Relaxed structures: GaSb/In0.75Ga0.25As0.4375Sb0.5625 on GaSb(001)

Each layer is strained to the substrate's lattice, and an alloy is one quasirandom cell.

Bulk In0.75Ga0.25As0.4375Sb0.5625, strained in its (001) plane (7 As, 4 Ga, 12 In and 9 Sb atoms), relaxed in r2SCAN+rVV10:
32
Lattice="8.6394 0 0 0 8.6394 0 0 0 12.6844" pbc="T T T"
In 0.063 4.367 0.709
In 8.633 8.578 0.812
In 4.207 4.395 0.913
In 4.333 8.544 1.017
Sb 6.519 4.413 2.441
As 2.072 4.454 2.418
As 2.09 8.507 2.439
As 6.557 8.498 2.458
In 2.107 2.174 3.797
In 6.513 2.042 3.904
Ga 2.038 6.468 3.888
Ga 6.61 6.552 3.986
Sb 4.297 6.522 5.331
As 0.032 6.443 5.412
Sb 4.287 2.115 5.52
Sb 0.017 2.237 5.613
Ga 8.635 4.49 6.968
In 4.361 4.381 7.098
In 0.071 8.512 7.079
In 4.229 8.573 7.225
Sb 2.039 4.352 8.616
Sb 6.635 4.44 8.713
As 2.096 8.623 8.725
Sb 6.525 8.543 8.812
In 2.048 2.091 10.288
In 2.064 6.558 10.3
In 6.596 2.193 10.408
Ga 6.611 6.466 10.395
Sb 4.396 6.496 11.821
As 8.587 6.506 11.853
As 0.045 2.126 11.997
Sb 4.282 2.131 11.995

A superlattice of the two layers (11 As, 30 Ga, 18 In and 37 Sb atoms), relaxed in r2SCAN:
96
Lattice="8.6394 0 0 0 8.6394 0 0 0 37.3558" pbc="T T T"
Ga 0.002 4.473 0.698
Ga 0.022 8.513 0.738
Ga 4.315 4.375 0.751
Ga 4.284 8.598 0.793
Sb 2.146 4.372 2.265
Sb 6.49 4.37 2.256
Sb 2.14 8.594 2.317
Sb 6.486 8.601 2.262
Ga 6.5 2.166 3.748
Ga 2.134 2.175 3.765
Ga 6.471 6.485 3.834
Ga 2.161 6.469 3.861
Sb 4.321 2.166 5.283
Sb 8.633 2.164 5.321
Sb 4.322 6.478 5.366
Sb 8.63 6.476 5.358
Ga 4.319 0.018 6.855
Ga 8.637 0.007 6.862
Ga 4.321 4.304 6.859
Ga 8.634 4.313 6.866
Sb 2.158 0.005 8.389
Sb 6.478 0.005 8.391
Sb 2.158 4.313 8.388
Sb 6.477 4.312 8.39
Ga 2.156 2.16 9.921
Ga 6.479 2.162 9.918
Ga 2.158 6.477 9.92
Ga 6.477 6.475 9.916
Sb 4.321 2.161 11.436
Sb 8.634 2.162 11.444
Sb 4.321 6.473 11.45
Sb 8.634 6.471 11.459
Ga 4.328 0.006 12.961
Ga 8.628 0.008 12.972
Ga 4.319 4.307 12.977
Ga 8.639 4.304 12.995
Sb 2.165 0.018 14.468
Sb 6.47 0.012 14.512
Sb 2.169 4.293 14.518
Sb 6.469 4.293 14.523
Ga 2.167 6.501 15.971
Ga 6.473 6.476 16.013
Ga 2.181 2.126 16.067
Ga 6.458 2.148 16.097
Sb 0.019 6.493 17.479
Sb 4.3 6.506 17.503
Sb 0.016 2.124 17.58
Sb 4.303 2.12 17.656
In 0.079 4.354 19.232
In 4.216 4.388 19.277
In 0.016 8.578 19.32
In 4.313 8.549 19.402
As 2.128 4.437 20.874
Sb 6.487 4.416 20.884
As 2.122 8.518 20.913
As 6.526 8.486 20.886
In 6.491 2.033 22.338
In 2.14 2.176 22.28
Ga 2.067 6.462 22.342
Ga 6.593 6.552 22.433
As 0.034 6.442 23.847
Sb 4.305 6.52 23.809
Sb 4.305 2.109 24.009
Sb 0.005 2.238 24.043
Ga 8.634 4.488 25.413
In 0.065 8.516 25.523
In 4.372 4.381 25.574
In 4.229 8.564 25.707
Sb 2.034 4.349 27.07
Sb 6.65 4.439 27.18
As 2.083 8.622 27.187
Sb 6.533 8.542 27.283
In 2.045 2.092 28.752
In 2.058 6.553 28.759
In 6.602 2.195 28.88
Ga 6.624 6.464 28.863
Sb 4.397 6.485 30.274
As 8.592 6.507 30.33
As 0.049 2.129 30.473
Sb 4.281 2.146 30.46
In 0.068 4.37 31.874
In 8.627 8.581 31.977
In 4.199 4.406 32.078
In 4.336 8.543 32.139
Sb 6.521 4.426 33.6
As 2.068 4.469 33.598
As 2.109 8.506 33.576
As 6.535 8.503 33.612
In 2.124 2.162 34.934
In 6.5 2.053 35.053
Ga 2.038 6.501 35.065
Ga 6.603 6.562 35.149
Sb 4.303 6.507 36.535
As 0.019 6.516 36.579
Sb 4.281 2.15 36.693
Sb 0.028 2.151 36.742
